Relaxed surfaces of BiTh3Ce8O24 (P-3m1)

Miller indices refer to the conventional cell with roughly a = 7.8 Å, c = 9.5 Å. A slab's termination, or an adsorbate's site, needn't be the most stable one. Unless it was free, the lattice is the bulk crystal's, which may come from another functional.

A (0001) slab with H added as an adsorbate (1 Bi, 8 Ce, 1 H, 24 O and 3 Th atoms), relaxed in r2SCAN with the first 12 atoms held:
37
Lattice="7.7611 0 0 -3.8806 6.7213 0 0 0 23.5821" pbc="T T F"
O -0.006 2.159 6.622
O -2.015 5.641 6.623
O 2.002 5.64 6.624
O 3.876 2.242 6.677
Ce 1.932 1.119 7.377
Ce 5.818 1.119 7.376
Ce -0.005 4.481 7.371
Ce 3.875 4.484 7.377
O -1.887 3.394 8.114
O 1.876 3.393 8.113
O -0.006 6.655 8.114
O 7.756 0 8.288
O 1.984 1.149 9.726
O 5.755 1.138 9.701
O 3.859 4.42 9.701
O 0.016 4.494 9.725
Bi 0.019 0.015 10.49
Th -1.942 3.364 10.518
Th 3.875 0.004 10.566
Th 1.938 3.359 10.566
O -0.02 2.292 11.442
O 3.901 2.256 11.437
O -1.909 5.563 11.441
O 1.884 5.573 11.554
O 3.774 0.076 13.033
O 1.95 3.236 13.033
O -1.942 3.364 12.986
O 0.104 0.064 13.172
Ce -0.053 2.27 13.704
Ce 3.939 2.278 13.73
Ce -1.944 5.545 13.704
Ce 1.954 5.612 13.751
O 5.796 1.14 14.497
O 0.008 4.489 14.472
O 3.881 4.456 14.497
O 1.984 1.15 14.951
H 1.977 1.144 15.913

A (0001) slab with H added as an adsorbate (1 Bi, 8 Ce, 1 H, 24 O and 3 Th atoms), relaxed in r2SCAN with the first 12 atoms held:
37
Lattice="7.7611 0 0 -3.8806 6.7213 0 0 0 23.5821" pbc="T T F"
O -0.006 2.159 6.622
O -2.015 5.641 6.623
O 2.002 5.64 6.624
O 3.876 2.242 6.677
Ce 1.932 1.119 7.377
Ce 5.818 1.119 7.376
Ce -0.005 4.481 7.371
Ce 3.875 4.484 7.377
O -1.887 3.394 8.114
O 1.876 3.393 8.113
O -0.006 6.655 8.114
O 7.756 0 8.288
O 2.022 1.171 9.706
O 5.731 1.169 9.706
O 3.875 4.387 9.707
O -0.005 4.48 9.746
Bi 3.872 6.719 10.481
Th -1.941 3.363 10.559
Th 1.93 3.362 10.557
Th -0.006 6.717 10.557
O -0.006 2.24 11.443
O -1.942 5.598 11.443
O 1.93 5.598 11.442
O 3.876 2.241 11.537
O -1.85 3.416 13.029
O 1.838 3.417 13.029
O -0.004 6.609 13.029
O 3.874 6.719 13.089
Ce -0.005 2.167 13.698
Ce -2.007 5.637 13.698
Ce 1.995 5.636 13.697
Ce 3.878 2.243 13.771
O 1.956 1.132 14.489
O 5.792 1.135 14.491
O 3.876 4.452 14.492
O -0.006 4.48 14.916
H -0.005 4.48 15.878

A (0001) slab (1 Bi, 8 Ce, 24 O and 3 Th atoms, net moment 1 μB), relaxed in r2SCAN with the first 12 atoms held:
36
Lattice="7.7611 0 0 -3.8806 6.7213 0 0 0 23.5821" pbc="T T F"
O -0.006 2.159 6.622
O -2.015 5.641 6.623
O 2.002 5.64 6.624
O 3.876 2.242 6.677
Ce 1.932 1.119 7.377
Ce 5.818 1.119 7.376
Ce -0.005 4.481 7.371
Ce 3.875 4.484 7.377
O -1.887 3.394 8.114
O 1.876 3.393 8.113
O -0.006 6.655 8.114
O 7.756 0 8.288
O 2.006 1.161 9.661
O 5.746 1.16 9.661
O 3.875 4.4 9.661
O -0.005 4.481 9.745
Th 3.875 0.011 10.521
Th 1.944 3.355 10.522
Th 5.806 3.355 10.522
Bi 7.754 -0.001 10.58
O -0.006 2.16 11.358
O 3.876 2.24 11.435
O -2.015 5.641 11.358
O 2.003 5.64 11.359
O -1.892 3.392 12.915
O 1.882 3.39 12.915
O -0.006 6.66 12.915
O 3.874 6.72 12.969
Ce -0.005 2.249 13.71
Ce 3.876 2.24 13.72
Ce -1.938 5.596 13.71
Ce 1.925 5.595 13.71
O 1.962 1.136 14.439
O 5.785 1.138 14.439
O 3.875 4.446 14.439
O -0.004 4.482 14.492
